Relaxed structures from a DFT study of CH3O adsorbed on Mo(110) precovered with 2.7 CH2CHCH2 per nm²

They can include metastable forms and reference structures, such as a clean host or a free molecule. Learned potentials proposed many of the starting structures, and made any amorphous part.

A slab (C10H18Mo64O), relaxed in rev-vdW-DF2 with the first 32 atoms held:
93
Lattice="10.9074 0 0 -3.6358 10.2836 0 0 0 22.5" pbc="T T F"
Mo 0 0 6
Mo 2.727 0 6
Mo 5.454 0 6
Mo 8.181 0 6
Mo -0.909 2.571 6
Mo 1.818 2.571 6
Mo 4.545 2.571 6
Mo 7.272 2.571 6
Mo -1.818 5.142 6
Mo 0.909 5.142 6
Mo 3.636 5.142 6
Mo 6.363 5.142 6
Mo -2.727 7.713 6
Mo 0 7.713 6
Mo 2.727 7.713 6
Mo 5.454 7.713 6
Mo 0.909 1.285 8.226
Mo 3.636 1.285 8.226
Mo 6.363 1.285 8.226
Mo 9.089 1.285 8.226
Mo 0 3.856 8.226
Mo 2.727 3.856 8.226
Mo 5.454 3.856 8.226
Mo 8.181 3.856 8.226
Mo -0.909 6.427 8.226
Mo 1.818 6.427 8.226
Mo 4.545 6.427 8.226
Mo 7.272 6.427 8.226
Mo -1.818 8.998 8.226
Mo 0.909 8.998 8.226
Mo 3.636 8.998 8.226
Mo 6.363 8.998 8.226
Mo 1.826 2.551 10.44
Mo 4.552 2.567 10.445
Mo 3.636 5.122 10.448
Mo -2.708 7.71 10.448
Mo 0.003 0.001 10.485
Mo 2.736 0.005 10.474
Mo 5.451 0.001 10.483
Mo 7.267 2.556 10.454
Mo 9.988 2.586 10.47
Mo -1.817 5.149 10.499
Mo 0.906 5.138 10.472
Mo 6.361 5.15 10.465
Mo -0.017 7.736 10.458
Mo 2.723 7.704 10.458
Mo 5.464 7.72 10.451
Mo 4.528 10.278 10.47
Mo 0.889 1.349 12.602
Mo 3.634 1.301 12.64
Mo 0.093 3.8 12.62
Mo 2.734 3.901 12.637
Mo 5.552 3.865 12.613
Mo 1.796 6.453 12.577
Mo 7.186 6.46 12.63
Mo 0.951 8.929 12.649
Mo 6.384 8.948 12.591
Mo 3.63 9.023 12.638
Mo 9.062 1.24 12.732
Mo 6.322 1.383 12.656
Mo 8.223 3.878 12.659
Mo -0.96 6.415 12.66
Mo 4.508 6.427 12.702
Mo -1.803 9.002 12.745
O -1.172 4.696 14.081
C 2.168 0.498 14.375
C 3.085 5.571 14.378
C 5.113 9.794 14.374
C 5.571 5.444 14.477
H 3.183 0.982 14.643
C 7.749 1.764 14.583
H 2.971 4.455 14.647
C -0.493 8.509 14.586
H 4.096 9.313 14.636
H 5.526 4.324 14.688
H 0.543 8.963 14.733
H 1.368 1.172 14.784
H 6.727 1.293 14.753
H 2.199 6.113 14.801
C 4.348 6.165 14.835
H 5.911 9.121 14.788
C 8.862 0.882 14.88
H 6.502 5.85 14.93
C -1.588 9.413 14.883
H 7.76 2.747 15.077
H -0.522 7.536 15.096
C -1.067 4.664 15.507
H 9.635 1.144 15.608
H 4.353 6.979 15.565
H -2.368 9.152 15.603
H -0.119 5.134 15.814
H -1.083 3.62 15.857
H 8.992 5.219 15.944

A slab (C10H18Mo64O), relaxed in rev-vdW-DF2 with the first 32 atoms held:
93
Lattice="10.9074 0 0 -3.6358 10.2836 0 0 0 22.5" pbc="T T F"
Mo 0 0 6
Mo 2.727 0 6
Mo 5.454 0 6
Mo 8.181 0 6
Mo -0.909 2.571 6
Mo 1.818 2.571 6
Mo 4.545 2.571 6
Mo 7.272 2.571 6
Mo -1.818 5.142 6
Mo 0.909 5.142 6
Mo 3.636 5.142 6
Mo 6.363 5.142 6
Mo -2.727 7.713 6
Mo 0 7.713 6
Mo 2.727 7.713 6
Mo 5.454 7.713 6
Mo 0.909 1.285 8.226
Mo 3.636 1.285 8.226
Mo 6.363 1.285 8.226
Mo 9.089 1.285 8.226
Mo 0 3.856 8.226
Mo 2.727 3.856 8.226
Mo 5.454 3.856 8.226
Mo 8.181 3.856 8.226
Mo -0.909 6.427 8.226
Mo 1.818 6.427 8.226
Mo 4.545 6.427 8.226
Mo 7.272 6.427 8.226
Mo -1.818 8.998 8.226
Mo 0.909 8.998 8.226
Mo 3.636 8.998 8.226
Mo 6.363 8.998 8.226
Mo 8.177 0.009 10.441
Mo 0.894 5.159 10.447
Mo 0.007 7.705 10.447
Mo 5.442 7.733 10.438
Mo -0.003 0.018 10.493
Mo 5.449 0.004 10.466
Mo 1.813 2.574 10.486
Mo 4.558 2.576 10.462
Mo 7.267 2.569 10.468
Mo 9.991 2.567 10.47
Mo -1.808 5.137 10.461
Mo 3.619 5.13 10.458
Mo 6.359 5.154 10.451
Mo 2.731 7.699 10.467
Mo 8.172 7.727 10.48
Mo -0.911 10.277 10.458
Mo 6.412 1.189 12.639
Mo 5.438 3.826 12.639
Mo 2.692 3.905 12.592
Mo 8.113 3.949 12.619
Mo -0.936 6.426 12.631
Mo 7.239 6.422 12.587
Mo 1.816 6.464 12.62
Mo -1.753 8.925 12.606
Mo 0.845 9.043 12.616
Mo 3.634 8.983 12.621
Mo 0.898 1.243 12.672
Mo 3.613 1.339 12.725
Mo 9.04 1.334 12.663
Mo 0.015 3.809 12.727
Mo 4.548 6.418 12.687
Mo 6.307 9.023 12.683
O -2.978 9.733 14.1
C -0.402 2.252 14.446
C 3.993 3.013 14.38
C -1.308 4.572 14.447
C 5.928 7.198 14.437
C 4.924 0.706 14.504
C 3.451 7.351 14.457
H 5.02 3.473 14.639
H 5.971 1.118 14.703
H 9.475 1.792 14.677
H 8.543 4.186 14.658
H 5.955 8.294 14.715
H 3.519 8.465 14.698
H 3.208 3.686 14.814
C 4.647 6.587 14.825
H 0.368 1.63 14.939
C 3.85 1.631 14.857
C -0.26 3.649 14.865
H -1.228 5.594 14.882
H 6.811 6.677 14.879
H 2.495 6.962 14.878
H 1.214 9.987 14.97
H 4.605 5.752 15.529
C -2.784 9.539 15.507
H 3.104 1.386 15.617
H 0.501 3.938 15.595
H -2.746 8.462 15.731
H -1.831 9.997 15.811
H 7.288 10 16.06

A slab (C10H18Mo64O), relaxed in rev-vdW-DF2 with the first 32 atoms held:
93
Lattice="10.9074 0 0 -3.6358 10.2836 0 0 0 22.5" pbc="T T F"
Mo 0 0 6
Mo 2.727 0 6
Mo 5.454 0 6
Mo 8.181 0 6
Mo -0.909 2.571 6
Mo 1.818 2.571 6
Mo 4.545 2.571 6
Mo 7.272 2.571 6
Mo -1.818 5.142 6
Mo 0.909 5.142 6
Mo 3.636 5.142 6
Mo 6.363 5.142 6
Mo -2.727 7.713 6
Mo 0 7.713 6
Mo 2.727 7.713 6
Mo 5.454 7.713 6
Mo 0.909 1.285 8.226
Mo 3.636 1.285 8.226
Mo 6.363 1.285 8.226
Mo 9.089 1.285 8.226
Mo 0 3.856 8.226
Mo 2.727 3.856 8.226
Mo 5.454 3.856 8.226
Mo 8.181 3.856 8.226
Mo -0.909 6.427 8.226
Mo 1.818 6.427 8.226
Mo 4.545 6.427 8.226
Mo 7.272 6.427 8.226
Mo -1.818 8.998 8.226
Mo 0.909 8.998 8.226
Mo 3.636 8.998 8.226
Mo 6.363 8.998 8.226
Mo 1.824 2.547 10.439
Mo 4.553 2.566 10.444
Mo 9.99 2.577 10.447
Mo 3.644 5.126 10.449
Mo 2.738 0.003 10.47
Mo 5.459 0.004 10.48
Mo 7.279 2.556 10.466
Mo -1.817 5.145 10.492
Mo 0.913 5.135 10.454
Mo 6.368 5.151 10.485
Mo -2.713 7.701 10.476
Mo -0.004 7.734 10.451
Mo 2.729 7.705 10.451
Mo 5.456 7.717 10.455
Mo 4.535 10.279 10.478
Mo 7.272 10.274 10.487
Mo 0.888 1.338 12.591
Mo 3.653 1.296 12.639
Mo 0.077 3.79 12.59
Mo 5.493 3.848 12.614
Mo 2.732 3.879 12.62
Mo -0.878 6.363 12.639
Mo 1.759 6.429 12.579
Mo 0.961 8.935 12.64
Mo 6.393 8.93 12.612
Mo 3.643 9.009 12.638
Mo 6.325 1.378 12.654
Mo 8.29 3.845 12.66
Mo 4.528 6.396 12.713
Mo 7.215 6.483 12.658
Mo -1.776 9.052 12.745
Mo 9.08 1.272 12.751
O 8.552 5.545 14.081
C 2.971 5.518 14.349
C 2.169 0.515 14.369
C 5.098 9.788 14.382
H 3.176 1.025 14.631
C 7.762 1.777 14.588
H 2.838 4.402 14.623
C 5.433 5.328 14.555
C -0.429 8.569 14.588
H 4.078 9.314 14.642
H 6.727 1.324 14.741
H 5.336 4.202 14.711
H 0.587 9.063 14.729
H 1.359 1.179 14.777
H 2.078 6.062 14.762
C 4.226 6.078 14.849
H 5.894 9.11 14.795
C 8.857 0.873 14.89
C -1.551 9.433 14.889
H 7.793 2.751 15.096
H 6.327 5.698 15.066
H -0.411 7.59 15.085
C 8.74 5.507 15.5
H 9.636 1.135 15.611
H 4.223 6.899 15.572
H -2.319 9.159 15.617
H -1.165 5.1 15.714
H -2.258 6.525 15.913
H 7.98 4.859 15.967

A slab (C10H18Mo64O), relaxed in rev-vdW-DF2 with the first 32 atoms held:
93
Lattice="10.9074 0 0 -3.6358 10.2836 0 0 0 22.5" pbc="T T F"
Mo 0 0 6
Mo 2.727 0 6
Mo 5.454 0 6
Mo 8.181 0 6
Mo -0.909 2.571 6
Mo 1.818 2.571 6
Mo 4.545 2.571 6
Mo 7.272 2.571 6
Mo -1.818 5.142 6
Mo 0.909 5.142 6
Mo 3.636 5.142 6
Mo 6.363 5.142 6
Mo -2.727 7.713 6
Mo 0 7.713 6
Mo 2.727 7.713 6
Mo 5.454 7.713 6
Mo 0.909 1.285 8.226
Mo 3.636 1.285 8.226
Mo 6.363 1.285 8.226
Mo 9.089 1.285 8.226
Mo 0 3.856 8.226
Mo 2.727 3.856 8.226
Mo 5.454 3.856 8.226
Mo 8.181 3.856 8.226
Mo -0.909 6.427 8.226
Mo 1.818 6.427 8.226
Mo 4.545 6.427 8.226
Mo 7.272 6.427 8.226
Mo -1.818 8.998 8.226
Mo 0.909 8.998 8.226
Mo 3.636 8.998 8.226
Mo 6.363 8.998 8.226
Mo 4.555 2.564 10.429
Mo 9.996 2.561 10.419
Mo -2.717 7.713 10.44
Mo 2.738 0.002 10.474
Mo 1.822 2.562 10.457
Mo 7.281 2.563 10.462
Mo -1.808 5.147 10.48
Mo 0.916 5.138 10.486
Mo 3.635 5.133 10.456
Mo 6.362 5.162 10.453
Mo -0.009 7.719 10.491
Mo 2.728 7.703 10.462
Mo 5.464 7.724 10.462
Mo -3.628 10.277 10.487
Mo 1.82 10.281 10.479
Mo 4.531 10.272 10.47
Mo 3.642 1.304 12.644
Mo 0.893 1.38 12.602
Mo 6.325 1.372 12.638
Mo 0.056 3.836 12.619
Mo 8.209 3.794 12.585
Mo 2.822 3.865 12.634
Mo 5.514 3.868 12.6
Mo -1.012 6.436 12.645
Mo 7.282 6.389 12.634
Mo 6.396 8.95 12.595
Mo 9.115 1.246 12.725
Mo 1.811 6.422 12.659
Mo 4.513 6.433 12.701
Mo 0.972 8.945 12.655
Mo -1.793 9.027 12.747
Mo 3.638 9.031 12.655
O 0.181 5.423 14.095
C 2.174 0.563 14.375
C 5.661 5.441 14.433
C 3.171 5.567 14.435
C 5.112 9.863 14.387
C 7.831 1.89 14.514
H 3.185 1.059 14.642
H 5.617 4.319 14.65
C -0.452 8.602 14.598
H 6.78 1.492 14.709
H 3.074 4.442 14.663
H 0.572 9.088 14.73
H 4.09 9.398 14.653
H 1.371 1.232 14.788
C 4.452 6.155 14.84
H 5.904 9.185 14.804
C 8.897 0.958 14.864
H 6.604 5.84 14.872
H 2.335 6.1 14.931
C -1.563 9.481 14.887
H 7.909 2.895 14.972
H -0.472 7.64 15.115
C 0.004 5.171 15.495
H 9.675 1.22 15.586
H 4.484 6.969 15.57
H -2.337 9.207 15.608
H -1.045 4.888 15.681
H 0.668 4.348 15.801
H 0.253 6.074 16.08
